Relaxed crystal structures

BaSi (Cmcm), relaxed in PBE:
{"group": "Cmcm", "cell": {"a": 5.031, "b": 12.125, "c": 4.14}, "sites": [["Ba", "4c", 0, 0.1393, 0.25], ["Si", "4c", 0, 0.4423, 0.25]]}

BaGe (Cmcm), relaxed in PBE:
{"group": "Cmcm", "cell": {"a": 5.071, "b": 12.181, "c": 4.342}, "sites": [["Ba", "4c", 0, 0.1367, 0.25], ["Ge", "4c", 0, 0.4356, 0.25]]}

BaPd (Cmcm), relaxed in PBE:
{"group": "Cmcm", "cell": {"a": 4.446, "b": 11.907, "c": 4.712}, "sites": [["Ba", "4c", 0, 0.1375, 0.25], ["Pd", "4c", 0, 0.4305, 0.25]]}

KPt (Cmcm), relaxed in PBE:
{"group": "Cmcm", "cell": {"a": 5.2, "b": 10.524, "c": 4.765}, "sites": [["K", "4c", 0, 0.1485, 0.25], ["Pt", "4c", 0, 0.4673, 0.25]]}

CsIr (Cmcm), relaxed in PBE:
{"group": "Cmcm", "cell": {"a": 5.59, "b": 11.996, "c": 4.42}, "sites": [["Cs", "4c", 0, 0.146, 0.25], ["Ir", "4c", 0, 0.4645, 0.25]]}
